Relaxed structures from a DFT study of a neutral Sb atom on Si's site in clean Si(001)-2×1

They can include metastable forms and reference structures, such as a clean host or a free molecule. Learned potentials proposed many of the starting structures, and made any amorphous part.

A slab (H32SbSi223, net moment 1 μB), relaxed in r2SCAN+rVV10 with the first 64 atoms held:
256
Lattice="15.3748 0 0 0 15.3748 0 0 0 32.5" pbc="T T F"
H 1.133 1.922 6
H 2.711 1.922 6
H 4.977 1.922 6
H 6.554 1.922 6
H 8.82 1.922 6
H 10.398 1.922 6
H 12.664 1.922 6
H 14.242 1.922 6
H 1.133 5.766 6
H 2.711 5.766 6
H 4.977 5.766 6
H 6.554 5.766 6
H 8.82 5.766 6
H 10.398 5.766 6
H 12.664 5.766 6
H 14.242 5.766 6
H 1.133 9.609 6
H 2.711 9.609 6
H 4.977 9.609 6
H 6.554 9.609 6
H 8.82 9.609 6
H 10.398 9.609 6
H 12.664 9.609 6
H 14.242 9.609 6
H 1.133 13.453 6
H 2.711 13.453 6
H 4.977 13.453 6
H 6.554 13.453 6
H 8.82 13.453 6
H 10.398 13.453 6
H 12.664 13.453 6
H 14.242 13.453 6
Si 0 1.922 6.968
Si 3.844 1.922 6.968
Si 7.687 1.922 6.968
Si 11.531 1.922 6.968
Si 0 5.766 6.968
Si 3.844 5.766 6.968
Si 7.687 5.766 6.968
Si 11.531 5.766 6.968
Si 0 9.609 6.968
Si 3.844 9.609 6.968
Si 7.687 9.609 6.968
Si 11.531 9.609 6.968
Si 0 13.453 6.968
Si 3.844 13.453 6.968
Si 7.687 13.453 6.968
Si 11.531 13.453 6.968
Si 0 0 8.327
Si 3.844 0 8.327
Si 7.687 0 8.327
Si 11.531 0 8.327
Si 0 3.844 8.327
Si 3.844 3.844 8.327
Si 7.687 3.844 8.327
Si 11.531 3.844 8.327
Si 0 7.687 8.327
Si 3.844 7.687 8.327
Si 7.687 7.687 8.327
Si 11.531 7.687 8.327
Si 0 11.531 8.327
Si 3.844 11.531 8.327
Si 7.687 11.531 8.327
Si 11.531 11.531 8.327
Si 1.922 0 9.681
Si 5.765 0 9.687
Si 9.609 0 9.681
Si 13.453 0 9.685
Si 1.922 3.843 9.681
Si 5.766 3.843 9.688
Si 9.609 3.843 9.681
Si 13.453 3.843 9.688
Si 1.922 7.687 9.681
Si 5.765 7.687 9.688
Si 9.609 7.687 9.681
Si 13.453 7.687 9.688
Si 1.922 11.532 9.681
Si 5.766 11.532 9.688
Si 9.609 11.532 9.681
Si 13.453 11.532 9.688
Si 1.922 1.921 11.036
Si 5.766 1.921 11.05
Si 9.609 1.921 11.037
Si 13.453 1.92 11.048
Si 1.921 5.765 11.036
Si 5.766 5.765 11.049
Si 9.61 5.765 11.036
Si 13.453 5.766 11.049
Si 1.921 9.61 11.036
Si 5.766 9.609 11.049
Si 9.61 9.61 11.036
Si 13.453 9.609 11.049
Si 1.922 13.454 11.037
Si 5.766 13.454 11.049
Si 9.609 13.453 11.037
Si 13.453 13.455 11.048
Si 0.007 1.918 12.4
Si 3.836 1.92 12.402
Si 7.695 1.92 12.402
Si 11.524 1.919 12.4
Si 0.008 5.764 12.402
Si 3.836 5.765 12.401
Si 7.696 5.764 12.401
Si 11.524 5.765 12.402
Si 0.008 9.61 12.402
Si 3.836 9.611 12.401
Si 7.696 9.611 12.401
Si 11.523 9.61 12.402
Si 0.007 13.456 12.4
Si 3.836 13.455 12.402
Si 7.695 13.454 12.402
Si 11.524 13.457 12.4
Si 0.016 0 13.764
Si 3.835 0 13.765
Si 7.703 0 13.764
Si 11.522 0 13.765
Si 0.005 3.839 13.757
Si 3.827 3.842 13.759
Si 7.697 3.842 13.76
Si 11.52 3.84 13.757
Si 0.014 7.687 13.76
Si 3.833 7.688 13.759
Si 7.706 7.687 13.758
Si 11.524 7.688 13.761
Si 0.005 11.535 13.757
Si 3.827 11.533 13.759
Si 7.697 11.532 13.761
Si 11.52 11.535 13.757
Si 5.771 0 15.099
Si 13.457 0 15.097
Si 1.913 3.833 15.138
Si 5.761 3.838 15.094
Si 9.61 3.834 15.139
Si 13.449 3.842 15.096
Si 1.925 7.687 15.145
Si 5.771 7.687 15.088
Si 9.613 7.687 15.145
Si 13.458 7.687 15.097
Si 1.913 11.541 15.138
Si 5.761 11.537 15.094
Si 9.61 11.541 15.139
Si 13.449 11.533 15.096
Si 1.927 0 15.151
Si 9.611 0 15.151
Si 13.452 1.921 16.446
Si 5.766 5.766 16.435
Si 13.454 5.764 16.445
Si 5.766 9.609 16.435
Si 13.454 9.61 16.444
Si 13.452 13.454 16.447
Si 1.922 1.921 16.523
Si 5.766 1.921 16.45
Si 9.608 1.921 16.523
Si 1.907 5.755 16.502
Si 9.624 5.755 16.503
Si 1.907 9.62 16.503
Si 9.624 9.62 16.504
Si 1.922 13.454 16.522
Si 5.766 13.454 16.451
Si 9.608 13.454 16.522
Si 3.884 1.918 17.847
Si 7.647 1.919 17.848
Si 11.569 1.921 17.843
Si 15.336 1.921 17.842
Si 3.871 5.729 17.814
Si 7.66 5.729 17.816
Si 11.572 5.762 17.843
Si 15.335 5.763 17.845
Si 3.871 9.645 17.814
Si 7.66 9.646 17.816
Si 11.572 9.613 17.844
Si 15.335 9.612 17.845
Si 3.883 13.457 17.847
Si 7.648 13.456 17.848
Si 11.569 13.454 17.843
Si 15.336 13.454 17.842
Si 3.727 7.687 19.091
Si 7.759 7.688 19.097
Si 3.877 0 19.216
Si 7.609 0 19.215
Si 11.562 0 19.202
Si 15.297 0 19.201
Si 3.917 3.836 19.215
Si 7.66 3.836 19.218
Si 11.609 3.842 19.204
Si 15.338 3.842 19.202
Si 11.583 7.687 19.198
Si 15.284 7.688 19.204
Si 3.917 11.539 19.215
Si 7.66 11.539 19.218
Si 11.609 11.533 19.204
Si 15.338 11.533 19.202
Si 1.942 3.837 20.45
Si 1.942 11.537 20.45
Si 1.891 0 20.452
Si 9.585 0 20.453
Si 9.641 3.837 20.457
Si 1.859 7.688 20.478
Si 9.628 7.687 20.471
Si 9.642 11.537 20.457
Si 5.737 0 20.691
Si 13.424 0 20.667
Si 5.794 3.803 20.686
Si 13.48 3.843 20.676
Sb 5.734 7.688 20.714
Si 13.426 7.687 20.68
Si 13.48 11.532 20.676
Si 5.794 11.572 20.686
Si 1.917 1.92 21.785
Si 9.612 1.918 21.789
Si 1.927 5.75 21.789
Si 9.612 5.756 21.787
Si 1.927 9.625 21.79
Si 9.612 9.618 21.788
Si 1.917 13.455 21.783
Si 9.612 13.457 21.788
Si 5.766 1.903 22.109
Si 13.451 1.918 22.069
Si 13.45 5.764 22.076
Si 13.45 9.611 22.077
Si 5.765 13.472 22.109
Si 13.451 13.457 22.069
Si 5.775 5.596 22.237
Si 5.775 9.78 22.237
Si 0.098 1.81 23.313
Si 7.811 1.812 23.335
Si 3.719 2.027 23.332
Si 11.431 2.023 23.315
Si 11.424 5.662 23.323
Si 0.107 5.86 23.315
Si 0.106 9.513 23.316
Si 11.424 9.715 23.324
Si 3.719 13.349 23.33
Si 11.43 13.353 23.315
Si 0.099 13.563 23.312
Si 7.811 13.562 23.335
Si 3.692 5.63 23.378
Si 7.845 5.852 23.369
Si 7.845 9.521 23.369
Si 3.693 9.747 23.379
Si 2.835 0.001 24.054
Si 10.559 0.001 24.055
Si 0.964 3.829 24.063
Si 8.713 3.819 24.087
Si 2.864 7.688 24.09
Si 10.56 7.688 24.071
Si 0.964 11.543 24.063
Si 8.712 11.554 24.087
Si 0.615 -0.001 24.77
Si 8.343 -0.001 24.788
Si 3.172 3.813 24.821
Si 10.936 3.836 24.778
Si 0.632 7.686 24.751
Si 8.339 7.687 24.812
Si 10.935 11.541 24.778
Si 3.172 11.564 24.821

A slab (H32SbSi223, net moment 1 μB), relaxed in r2SCAN+rVV10 with the first 64 atoms held:
256
Lattice="15.3748 0 0 0 15.3748 0 0 0 32.5" pbc="T T F"
H 1.133 1.922 6
H 2.711 1.922 6
H 4.977 1.922 6
H 6.554 1.922 6
H 8.82 1.922 6
H 10.398 1.922 6
H 12.664 1.922 6
H 14.242 1.922 6
H 1.133 5.766 6
H 2.711 5.766 6
H 4.977 5.766 6
H 6.554 5.766 6
H 8.82 5.766 6
H 10.398 5.766 6
H 12.664 5.766 6
H 14.242 5.766 6
H 1.133 9.609 6
H 2.711 9.609 6
H 4.977 9.609 6
H 6.554 9.609 6
H 8.82 9.609 6
H 10.398 9.609 6
H 12.664 9.609 6
H 14.242 9.609 6
H 1.133 13.453 6
H 2.711 13.453 6
H 4.977 13.453 6
H 6.554 13.453 6
H 8.82 13.453 6
H 10.398 13.453 6
H 12.664 13.453 6
H 14.242 13.453 6
Si 0 1.922 6.968
Si 3.844 1.922 6.968
Si 7.687 1.922 6.968
Si 11.531 1.922 6.968
Si 0 5.766 6.968
Si 3.844 5.766 6.968
Si 7.687 5.766 6.968
Si 11.531 5.766 6.968
Si 0 9.609 6.968
Si 3.844 9.609 6.968
Si 7.687 9.609 6.968
Si 11.531 9.609 6.968
Si 0 13.453 6.968
Si 3.844 13.453 6.968
Si 7.687 13.453 6.968
Si 11.531 13.453 6.968
Si 0 0 8.327
Si 3.844 0 8.327
Si 7.687 0 8.327
Si 11.531 0 8.327
Si 0 3.844 8.327
Si 3.844 3.844 8.327
Si 7.687 3.844 8.327
Si 11.531 3.844 8.327
Si 0 7.687 8.327
Si 3.844 7.687 8.327
Si 7.687 7.687 8.327
Si 11.531 7.687 8.327
Si 0 11.531 8.327
Si 3.844 11.531 8.327
Si 7.687 11.531 8.327
Si 11.531 11.531 8.327
Si 1.922 0 9.678
Si 5.766 0 9.688
Si 9.609 0 9.68
Si 13.453 0 9.688
Si 1.922 3.843 9.68
Si 5.766 3.843 9.688
Si 9.609 3.843 9.681
Si 13.453 3.843 9.688
Si 1.922 7.687 9.679
Si 5.766 7.687 9.688
Si 9.61 7.687 9.681
Si 13.453 7.687 9.688
Si 1.922 11.532 9.68
Si 5.766 11.532 9.688
Si 9.609 11.531 9.681
Si 13.453 11.532 9.688
Si 1.922 1.92 11.033
Si 9.609 1.921 11.036
Si 1.922 5.766 11.034
Si 5.766 5.765 11.05
Si 9.609 5.766 11.036
Si 13.453 5.766 11.05
Si 1.922 9.609 11.034
Si 5.765 9.609 11.05
Si 9.609 9.609 11.036
Si 13.453 9.609 11.05
Si 1.922 13.455 11.033
Si 9.609 13.454 11.036
Si 5.766 1.922 11.051
Si 13.452 1.921 11.051
Si 5.766 13.453 11.051
Si 13.452 13.453 11.051
Si 0.01 1.918 12.399
Si 3.834 1.919 12.399
Si 7.697 1.92 12.403
Si 11.522 1.921 12.403
Si 0.009 5.765 12.401
Si 3.835 5.766 12.4
Si 7.696 5.765 12.402
Si 11.523 5.765 12.401
Si 0.009 9.609 12.4
Si 3.835 9.609 12.4
Si 7.696 9.609 12.402
Si 11.523 9.611 12.401
Si 0.01 13.456 12.399
Si 3.834 13.456 12.399
Si 7.697 13.454 12.403
Si 11.522 13.454 12.403
Si 0.009 0 13.764
Si 3.828 0 13.763
Si 7.697 0 13.765
Si 11.514 0 13.764
Si 0.021 3.84 13.755
Si 3.83 3.842 13.755
Si 7.705 3.843 13.761
Si 11.522 3.844 13.762
Si 0.011 7.687 13.761
Si 3.827 7.688 13.76
Si 7.695 7.687 13.761
Si 11.516 7.688 13.759
Si 0.021 11.534 13.754
Si 3.83 11.534 13.755
Si 7.705 11.531 13.761
Si 11.522 11.532 13.762
Si 1.918 0 15.149
Si 5.761 0 15.098
Si 13.447 0 15.097
Si 1.926 3.842 15.146
Si 5.765 3.837 15.084
Si 13.464 3.835 15.085
Si 1.918 7.687 15.148
Si 5.76 7.687 15.094
Si 9.605 7.687 15.144
Si 13.449 7.687 15.092
Si 1.926 11.533 15.146
Si 5.765 11.538 15.084
Si 13.464 11.539 15.085
Si 9.605 0 15.152
Si 9.614 3.842 15.15
Si 9.614 11.533 15.15
Si 5.765 1.925 16.443
Si 13.453 1.922 16.445
Si 5.754 5.755 16.43
Si 13.465 5.756 16.428
Si 5.754 9.619 16.431
Si 13.465 9.619 16.429
Si 5.764 13.451 16.443
Si 13.453 13.453 16.444
Si 1.922 1.923 16.519
Si 9.609 1.923 16.524
Si 1.922 5.764 16.517
Si 9.61 5.769 16.518
Si 1.922 9.611 16.517
Si 9.61 9.605 16.518
Si 1.922 13.452 16.519
Si 9.609 13.452 16.524
Si 3.883 1.923 17.84
Si 7.646 1.925 17.842
Si 11.571 1.922 17.844
Si 15.336 1.921 17.84
Si 7.636 5.739 17.824
Si 11.584 5.739 17.823
Si 3.881 5.76 17.841
Si 15.337 5.763 17.84
Si 3.881 9.614 17.841
Si 7.636 9.636 17.824
Si 11.584 9.636 17.823
Si 15.337 9.613 17.84
Si 3.883 13.451 17.84
Si 7.645 13.451 17.842
Si 11.571 13.452 17.844
Si 15.336 13.454 17.84
Si 7.516 7.687 19.123
Si 11.759 7.687 19.119
Si 3.926 0 19.196
Si 7.647 0 19.196
Si 11.61 -0.001 19.202
Si 15.341 0 19.201
Si 3.878 3.842 19.205
Si 7.606 3.84 19.217
Si 11.569 3.84 19.215
Si 15.291 3.842 19.199
Si 3.915 7.687 19.194
Si 15.356 7.688 19.198
Si 3.878 11.533 19.205
Si 7.606 11.535 19.217
Si 11.569 11.534 19.216
Si 15.291 11.533 19.2
Si 1.954 0 20.436
Si 9.629 0.001 20.429
Si 1.89 3.843 20.438
Si 1.954 7.688 20.441
Si 1.89 11.534 20.438
Si 9.584 3.794 20.455
Sb 9.646 7.687 20.52
Si 9.583 11.582 20.455
Si 5.792 0 20.672
Si 13.483 0 20.673
Si 5.734 3.839 20.685
Si 13.429 3.838 20.684
Si 5.756 7.687 20.697
Si 13.524 7.688 20.7
Si 5.733 11.535 20.685
Si 13.429 11.536 20.684
Si 1.923 1.921 21.772
Si 9.615 1.884 21.779
Si 1.919 5.764 21.77
Si 1.919 9.612 21.77
Si 1.922 13.455 21.774
Si 9.614 13.492 21.779
Si 9.603 5.556 21.966
Si 9.603 9.819 21.966
Si 5.77 1.914 22.082
Si 13.449 1.916 22.082
Si 5.759 5.758 22.092
Si 13.453 5.756 22.091
Si 5.759 9.616 22.091
Si 13.453 9.619 22.091
Si 5.769 13.46 22.082
Si 13.45 13.459 22.083
Si 3.735 1.813 23.317
Si 11.416 1.804 23.309
Si 0.11 2.025 23.313
Si 7.805 2.01 23.313
Si 0.115 5.654 23.321
Si 3.723 5.87 23.318
Si 3.723 9.504 23.318
Si 0.116 9.716 23.32
Si 0.109 13.346 23.315
Si 7.803 13.364 23.312
Si 3.734 13.563 23.318
Si 11.416 13.573 23.309
Si 7.752 5.671 23.393
Si 11.464 5.856 23.404
Si 11.463 9.522 23.403
Si 7.752 9.702 23.392
Si 8.694 -0.001 24.051
Si 2.848 3.838 24.054
Si 10.58 3.83 24.082
Si 0.991 7.685 24.057
Si 8.638 7.686 24.118
Si 2.849 11.537 24.054
Si 10.578 11.547 24.081
Si 0.995 15.373 24.052
Si 3.215 0.001 24.775
Si 10.911 0.001 24.785
Si 0.627 3.836 24.774
Si 8.347 3.812 24.765
Si 3.211 7.687 24.774
Si 10.873 7.689 24.793
Si 0.628 11.534 24.774
Si 8.345 11.561 24.764

A slab (H32SbSi223, net moment 1 μB), relaxed in r2SCAN+rVV10 with the first 64 atoms held:
256
Lattice="15.3748 0 0 0 15.3748 0 0 0 32.5" pbc="T T F"
H 1.133 1.922 6
H 2.711 1.922 6
H 4.977 1.922 6
H 6.554 1.922 6
H 8.82 1.922 6
H 10.398 1.922 6
H 12.664 1.922 6
H 14.242 1.922 6
H 1.133 5.766 6
H 2.711 5.766 6
H 4.977 5.766 6
H 6.554 5.766 6
H 8.82 5.766 6
H 10.398 5.766 6
H 12.664 5.766 6
H 14.242 5.766 6
H 1.133 9.609 6
H 2.711 9.609 6
H 4.977 9.609 6
H 6.554 9.609 6
H 8.82 9.609 6
H 10.398 9.609 6
H 12.664 9.609 6
H 14.242 9.609 6
H 1.133 13.453 6
H 2.711 13.453 6
H 4.977 13.453 6
H 6.554 13.453 6
H 8.82 13.453 6
H 10.398 13.453 6
H 12.664 13.453 6
H 14.242 13.453 6
Si 0 1.922 6.968
Si 3.844 1.922 6.968
Si 7.687 1.922 6.968
Si 11.531 1.922 6.968
Si 0 5.766 6.968
Si 3.844 5.766 6.968
Si 7.687 5.766 6.968
Si 11.531 5.766 6.968
Si 0 9.609 6.968
Si 3.844 9.609 6.968
Si 7.687 9.609 6.968
Si 11.531 9.609 6.968
Si 0 13.453 6.968
Si 3.844 13.453 6.968
Si 7.687 13.453 6.968
Si 11.531 13.453 6.968
Si 0 0 8.327
Si 3.844 0 8.327
Si 7.687 0 8.327
Si 11.531 0 8.327
Si 0 3.844 8.327
Si 3.844 3.844 8.327
Si 7.687 3.844 8.327
Si 11.531 3.844 8.327
Si 0 7.687 8.327
Si 3.844 7.687 8.327
Si 7.687 7.687 8.327
Si 11.531 7.687 8.327
Si 0 11.531 8.327
Si 3.844 11.531 8.327
Si 7.687 11.531 8.327
Si 11.531 11.531 8.327
Si 1.922 0 9.678
Si 5.766 0 9.688
Si 9.609 0 9.68
Si 13.452 0 9.688
Si 1.922 3.843 9.681
Si 5.766 3.843 9.689
Si 9.61 3.843 9.681
Si 13.453 3.843 9.688
Si 1.922 7.687 9.68
Si 5.766 7.687 9.688
Si 9.609 7.687 9.68
Si 13.453 7.687 9.688
Si 1.922 11.531 9.681
Si 5.766 11.532 9.688
Si 9.61 11.532 9.681
Si 13.453 11.532 9.688
Si 1.922 1.92 11.033
Si 9.609 1.921 11.036
Si 1.922 5.766 11.035
Si 5.765 5.765 11.05
Si 9.609 5.766 11.036
Si 13.453 5.766 11.05
Si 1.922 9.609 11.035
Si 5.765 9.609 11.05
Si 9.609 9.609 11.036
Si 13.453 9.609 11.05
Si 1.922 13.455 11.033
Si 9.609 13.454 11.036
Si 5.766 1.921 11.051
Si 13.452 1.922 11.051
Si 5.766 13.453 11.051
Si 13.452 13.453 11.051
Si 0.01 1.919 12.4
Si 3.834 1.919 12.4
Si 7.697 1.921 12.403
Si 11.522 1.921 12.403
Si 0.009 5.765 12.401
Si 3.835 5.766 12.401
Si 7.696 5.764 12.401
Si 11.523 5.766 12.401
Si 0.009 9.609 12.401
Si 3.835 9.609 12.401
Si 7.696 9.61 12.401
Si 11.523 9.61 12.401
Si 0.009 13.455 12.4
Si 3.834 13.457 12.4
Si 7.697 13.454 12.403
Si 11.522 13.455 12.403
Si 0.016 0 13.763
Si 3.835 0 13.764
Si 7.705 0 13.764
Si 11.522 0 13.765
Si 0.014 3.841 13.755
Si 3.823 3.841 13.755
Si 7.697 3.843 13.762
Si 11.514 3.844 13.761
Si 0.017 7.687 13.76
Si 3.833 7.688 13.761
Si 7.702 7.687 13.759
Si 11.524 7.688 13.761
Si 0.014 11.533 13.755
Si 3.823 11.534 13.755
Si 7.697 11.531 13.762
Si 11.514 11.531 13.761
Si 1.926 0 15.149
Si 5.772 0 15.097
Si 13.458 0 15.098
Si 1.918 3.842 15.146
Si 5.755 3.835 15.085
Si 9.605 3.842 15.15
Si 13.453 3.837 15.084
Si 1.925 7.687 15.149
Si 5.77 7.688 15.092
Si 9.613 7.687 15.144
Si 13.458 7.687 15.094
Si 1.918 11.532 15.146
Si 5.755 11.539 15.085
Si 13.453 11.538 15.084
Si 9.614 0 15.152
Si 9.605 11.533 15.15
Si 5.766 1.922 16.445
Si 13.455 1.925 16.443
Si 5.753 5.756 16.429
Si 13.464 5.755 16.431
Si 5.753 9.619 16.429
Si 13.464 9.619 16.431
Si 5.766 13.453 16.445
Si 13.454 13.45 16.444
Si 1.922 1.922 16.519
Si 9.61 1.923 16.524
Si 1.922 5.764 16.518
Si 9.609 5.769 16.518
Si 1.922 9.611 16.518
Si 9.609 9.606 16.518
Si 1.922 13.452 16.519
Si 9.61 13.452 16.524
Si 3.883 1.92 17.84
Si 7.648 1.923 17.844
Si 11.573 1.924 17.842
Si 15.336 1.923 17.841
Si 7.635 5.739 17.823
Si 11.582 5.739 17.825
Si 3.882 5.762 17.841
Si 15.337 5.761 17.841
Si 3.882 9.612 17.841
Si 7.635 9.636 17.823
Si 11.582 9.635 17.824
Si 15.337 9.614 17.842
Si 11.573 13.45 17.842
Si 3.883 13.454 17.841
Si 7.648 13.452 17.844
Si 15.336 13.452 17.841
Si 7.46 7.688 19.12
Si 11.703 7.687 19.124
Si 3.878 0 19.201
Si 7.609 0 19.202
Si 11.573 0 19.195
Si 15.294 0 19.197
Si 3.927 3.842 19.2
Si 7.649 3.841 19.216
Si 11.612 3.84 19.217
Si 15.34 3.843 19.205
Si 3.864 7.687 19.198
Si 15.304 7.687 19.195
Si 3.927 11.532 19.2
Si 7.649 11.534 19.216
Si 11.612 11.534 19.217
Si 15.34 11.533 19.206
Si 1.891 0 20.437
Si 9.592 0 20.428
Si 1.953 3.842 20.439
Si 1.891 7.688 20.44
Si 1.953 11.534 20.439
Si 9.634 3.794 20.456
Sb 9.573 7.688 20.52
Si 9.634 11.581 20.456
Si 5.736 0 20.674
Si 13.428 0 20.673
Si 5.789 3.838 20.684
Si 13.484 3.84 20.687
Si 5.695 7.687 20.7
Si 13.463 7.687 20.698
Si 5.789 11.536 20.684
Si 13.484 11.536 20.687
Si 1.922 1.921 21.773
Si 9.604 1.883 21.779
Si 1.924 5.764 21.769
Si 1.924 9.611 21.769
Si 1.921 13.455 21.773
Si 9.605 13.492 21.778
Si 9.615 5.557 21.966
Si 9.614 9.819 21.968
Si 5.768 1.916 22.082
Si 13.45 1.914 22.083
Si 5.765 5.755 22.091
Si 13.458 5.759 22.092
Si 5.765 9.619 22.092
Si 13.459 9.616 22.093
Si 5.768 13.459 22.082
Si 13.45 13.461 22.082
Si 0.11 1.811 23.317
Si 7.802 1.801 23.308
Si 3.733 2.026 23.315
Si 11.415 2.01 23.312
Si 3.728 5.657 23.32
Si 0.121 5.871 23.318
Si 0.121 9.503 23.318
Si 3.728 9.719 23.319
Si 3.734 13.348 23.316
Si 11.414 13.366 23.312
Si 0.11 13.562 23.318
Si 7.803 13.572 23.307
Si 11.466 5.673 23.394
Si 7.754 5.854 23.404
Si 7.753 9.519 23.405
Si 11.466 9.702 23.395
Si 2.85 0 24.054
Si 10.523 0.001 24.05
Si 0.994 3.838 24.054
Si 8.636 3.827 24.08
Si 2.853 7.688 24.056
Si 10.582 7.688 24.125
Si 0.994 11.535 24.056
Si 8.636 11.545 24.08
Si 0.63 -0.001 24.775
Si 8.306 -0.001 24.785
Si 3.214 3.839 24.773
Si 10.869 3.813 24.762
Si 0.633 7.687 24.776
Si 8.344 7.686 24.796
Si 3.215 11.536 24.774
Si 10.868 11.563 24.762
